Relaxed surfaces of KTl3Cl4 (Im-3m)

Miller indices refer to the conventional cell with roughly a = 7.6 Å. A slab's termination, or an adsorbate's site, needn't be the most stable one. Unless it was free, the lattice is the bulk crystal's, which may come from another functional.

A (321) slab (24 Cl, 6 K and 18 Tl atoms), relaxed in r2SCAN+rVV10 with the first 16 atoms held:
48
Lattice="6.5505 0 0 -2.1835 16.3397 0 0 0 26.6783" pbc="T T F"
Cl 1.092 4.085 11.823
Tl 4.367 4.085 11.823
Tl 0 12.255 11.823
Cl 3.275 12.255 11.823
Tl 2.183 1.167 12.834
Cl 5.459 1.167 12.834
Cl 1.092 9.337 12.834
K 4.367 9.337 12.834
Tl 2.183 6.419 13.845
Cl 5.459 6.419 13.845
Cl 1.092 14.589 13.845
Tl 4.367 14.589 13.845
K 0 3.501 14.855
Cl 3.275 3.501 14.855
Cl -1.092 11.671 14.855
Tl 2.183 11.671 14.855
Cl 1.24 7.502 7.866
Tl 4.798 7.564 7.9
Tl 0.291 15.677 7.868
Cl 3.287 15.698 7.973
Cl 5.422 4.703 8.783
K 2.186 4.692 8.869
Cl 1.047 12.925 8.874
Tl 4.304 12.875 8.888
Tl 6.29 1.717 9.711
Tl 1.953 9.858 9.66
Cl 3.15 1.705 9.758
Cl -1.141 9.866 9.837
Cl 3.336 7.005 10.829
Cl -1.09 15.148 10.794
Tl 0.065 6.933 10.906
K 2.182 15.147 10.934
Tl 4.348 0.591 15.764
Tl 0 8.776 15.765
Cl 3.264 8.804 15.811
Cl 1.09 0.647 15.866
Cl 1.124 5.876 16.875
K 0.178 14.008 16.933
Cl 3.459 14.068 16.911
Tl 4.566 5.871 16.971
Tl 2.27 2.795 17.829
Cl 5.485 2.877 17.809
Tl 4.392 10.971 17.796
Cl 1.048 11.068 17.849
Cl 3.157 0.011 18.785
Tl 6.13 0.084 18.822
K 1.788 8.211 18.787
Cl 5.066 8.177 18.924

A (211) slab (16 Cl, 4 K and 12 Tl atoms), relaxed in r2SCAN+rVV10 with the first 12 atoms held:
32
Lattice="6.5505 0 0 0 10.6969 0 0 0 27.9117" pbc="T T F"
Tl 0 0 12.412
Cl 3.275 0 12.412
K 0 5.348 12.412
Cl 3.275 5.348 12.412
Cl 1.092 2.674 13.956
Tl 4.367 2.674 13.956
Cl 1.092 8.023 13.956
Tl 4.367 8.023 13.956
K 2.183 0 15.5
Cl 5.459 0 15.5
Tl 2.183 5.348 15.5
Cl 5.459 5.348 15.5
Tl 0.606 7.993 7.806
Cl 3.548 8.069 7.855
Tl 4.348 5.519 9.335
Cl 1.12 10.636 9.292
Cl 1.117 5.413 9.367
K 4.434 10.627 9.393
Tl 1.934 2.675 10.769
Cl 5.406 2.651 10.873
Cl 5.533 7.974 10.878
Tl 2.236 8.058 10.984
Tl 6.498 2.71 16.927
Cl 3.201 2.626 17.034
Cl 3.328 7.999 17.039
Tl 0.249 8.023 17.143
Cl 1.067 0.065 18.545
K 4.3 5.279 18.519
Tl 4.386 0.17 18.577
Cl 1.064 5.287 18.619
Tl 1.577 2.645 20.105
Cl 5.186 2.72 20.057

A (321) slab (24 Cl, 6 K and 18 Tl atoms), relaxed in r2SCAN+rVV10 with the first 20 atoms held:
48
Lattice="6.5505 0 0 -2.1835 16.3397 0 0 0 27.6891" pbc="T T F"
Tl 2.183 6.419 11.823
Cl 5.459 6.419 11.823
Cl 1.092 14.589 11.823
Tl 4.367 14.589 11.823
K 0 3.501 12.834
Cl 3.275 3.501 12.834
Cl -1.092 11.671 12.834
Tl 2.183 11.671 12.834
Cl 1.092 0.584 13.845
Tl 4.367 0.584 13.845
Tl 0 8.753 13.845
Cl 3.275 8.753 13.845
Cl 1.092 5.836 14.855
Tl 4.367 5.836 14.855
K 0 14.005 14.855
Cl 3.275 14.005 14.855
Tl 2.183 2.918 15.866
Cl 5.459 2.918 15.866
Cl 1.092 11.088 15.866
Tl 4.367 11.088 15.866
Tl 0.476 1.704 7.893
Cl 3.445 1.68 7.86
Cl -1.039 15.201 8.807
K 2.267 15.214 8.838
Tl 0.239 6.938 8.904
Cl 3.254 7.017 8.891
Tl 4.175 4.087 9.67
Cl 1.026 4.07 9.817
Cl 3.214 12.274 9.849
Tl -0.061 12.304 9.932
Cl 0.835 9.326 10.741
Cl 5.554 1.158 10.819
K 4.117 9.34 10.752
Tl 2.293 1.123 10.898
K 2.139 8.186 16.765
Cl 5.422 8.213 16.904
Cl 1.187 16.338 16.891
Tl 0.27 0.022 16.986
Cl -1.029 13.406 17.787
Tl 2.288 13.374 17.78
Cl 3.356 5.305 17.94
Tl 0.204 5.252 17.969
K 4.178 2.379 18.752
Cl 3.243 10.436 18.801
Tl -0.041 10.45 18.839
Cl 0.914 2.334 18.923
Cl 1.051 7.637 19.744
Tl 4.009 7.676 19.829

A (111) slab (20 Cl, 5 K and 15 Tl atoms), relaxed in r2SCAN+rVV10 with the first 12 atoms held:
40
Lattice="10.6969 0 0 5.3484 9.2637 0 0 0 26.4774" pbc="T T F"
Tl 2.674 1.544 12.147
Tl 8.023 1.544 12.147
Tl 5.348 6.176 12.147
K 10.697 6.176 12.147
Cl 5.348 3.088 13.239
Cl 10.697 3.088 13.239
Cl 8.023 7.72 13.239
Cl 13.371 7.72 13.239
K 0 0 14.33
Tl 5.348 0 14.33
Tl 2.674 4.632 14.33
Tl 8.023 4.632 14.33
K 10.697 0.097 8.123
Tl 10.697 9.136 8.109
Cl 2.749 1.404 8.759
Cl 7.948 1.404 8.759
Cl 5.348 6.348 8.779
Cl 10.697 6.217 8.97
K 5.348 3.307 9.8
Tl 10.697 3.321 9.909
Tl 7.96 7.492 10.045
Tl 13.433 7.492 10.045
Cl 5.348 0.022 11.032
Cl 8.054 4.598 11.101
Cl 13.34 4.598 11.101
Cl 10.697 0.022 11.159
Cl 5.348 6.247 15.341
Cl 2.652 1.522 15.408
Cl 8.045 1.522 15.408
Cl 10.697 6.221 15.366
K 5.348 3.276 16.41
Tl 10.697 3.368 16.472
Tl 7.96 7.413 16.646
Tl 13.433 7.413 16.646
Cl 10.697 0.032 17.558
Cl 5.348 0.361 17.63
Cl 2.739 4.475 17.604
Cl 7.958 4.475 17.604
Tl 2.604 1.489 18.358
Tl 8.093 1.489 18.358

A (110) slab (12 Cl, 3 K and 9 Tl atoms), relaxed in r2SCAN+rVV10 with the first 8 atoms held:
24
Lattice="6.5505 0 0 -2.1835 6.1758 0 0 0 28.9311" pbc="T T F"
Tl 0 0 13.128
Cl 3.275 0 13.128
Cl -1.092 3.088 13.128
K 2.183 3.088 13.128
Cl 1.092 1.544 15.803
Tl 4.367 1.544 15.803
Tl 0 4.632 15.803
Cl 3.275 4.632 15.803
K 0 0 7.813
Cl 3.275 0 7.801
Cl -1.092 3.088 7.801
Tl 2.183 3.088 7.891
Tl 4.393 1.526 10.414
Cl 1.114 1.576 10.414
Cl 3.253 4.6 10.414
Tl -0.026 4.65 10.414
K 0 0 18.516
Cl 3.275 0 18.533
Cl -1.092 3.088 18.533
Tl 2.183 3.088 18.473
Cl 1.097 1.552 21.057
Tl 4.248 1.628 21.123
Tl 0.119 4.548 21.123
Cl 3.27 4.624 21.057

A (310) slab (20 Cl, 5 K and 15 Tl atoms), relaxed in r2SCAN+rVV10 with the first 12 atoms held:
40
Lattice="7.5638 0 0 -3.7819 11.9594 0 0 0 27.5194" pbc="T T F"
Tl 0 1.196 12.564
Tl 3.782 1.196 12.564
Cl -1.891 7.176 12.564
Cl 1.891 7.176 12.564
K 0 4.784 13.76
Tl 3.782 4.784 13.76
Cl -1.891 10.764 13.76
Cl 1.891 10.764 13.76
Cl 1.891 2.392 14.956
Cl 5.673 2.392 14.956
Tl 0 8.372 14.956
Tl 3.782 8.372 14.956
Cl 5.47 4.444 7.977
Tl -0.046 10.357 8.019
Cl 1.81 8.383 9.048
Cl -1.89 8.367 9.117
K 3.65 2.39 9.192
Tl -0.193 2.487 9.167
Cl 5.624 0.146 9.98
Tl -0.069 6.148 9.986
Tl 3.827 6.138 10.048
Cl -1.83 11.958 10.114
K 3.715 9.738 11.145
Cl 1.866 3.614 11.356
Cl 5.693 3.557 11.444
Tl -0.034 9.551 11.534
K 3.77 0.039 16.004
Cl -1.857 6.006 16.103
Cl 1.863 5.96 16.193
Tl 3.782 11.714 16.424
Tl 0.032 3.27 17.372
Cl 1.724 9.602 17.411
Tl 3.897 3.511 17.487
Cl -1.859 9.407 17.578
Cl 1.983 1.106 18.423
Cl 5.629 1.152 18.399
Tl -0.254 6.916 18.41
K 3.559 7.349 18.383
Cl 5.282 5.225 19.612
Tl 0.024 11.098 19.565

A (100) slab (24 Cl, 6 K and 18 Tl atoms), relaxed in r2SCAN+rVV10 with the first 24 atoms held:
48
Lattice="10.6969 0 0 0 10.6969 0 0 0 26.9057" pbc="T T F"
Tl 0 0 11.562
K 5.348 0 11.562
Tl 2.674 2.674 11.562
Tl 8.023 2.674 11.562
K 0 5.348 11.562
Tl 5.348 5.348 11.562
Tl 2.674 8.023 11.562
Tl 8.023 8.023 11.562
Cl 2.674 0 13.453
Cl 8.023 0 13.453
Cl 0 2.674 13.453
Cl 5.348 2.674 13.453
Cl 2.674 5.348 13.453
Cl 8.023 5.348 13.453
Cl 0 8.023 13.453
Cl 5.348 8.023 13.453
K 0 0 15.344
Tl 5.348 0 15.344
Tl 2.674 2.674 15.344
Tl 8.023 2.674 15.344
Tl 0 5.348 15.344
K 5.348 5.348 15.344
Tl 2.674 8.023 15.344
Tl 8.023 8.023 15.344
Cl 2.524 0 7.274
Tl 5.586 0 7.662
Tl 2.571 3.057 7.761
Tl 2.571 7.64 7.761
K 10.278 0 7.896
Cl 4.852 2.194 9.457
Cl 4.852 8.503 9.457
Cl 0.305 2.455 9.565
Cl 0.305 8.242 9.565
Cl 7.903 0 9.706
Cl 2.657 5.348 9.806
Cl 7.96 5.348 9.972
Cl 7.96 0 16.934
Cl 2.657 0 17.1
Cl 7.903 5.348 17.2
Cl 0.305 2.894 17.341
Cl 0.305 7.803 17.341
Cl 4.852 3.155 17.449
Cl 4.852 7.542 17.449
K 10.278 5.348 19.01
Tl 2.571 2.292 19.145
Tl 2.571 8.405 19.145
Tl 5.586 5.348 19.244
Cl 2.524 5.348 19.632
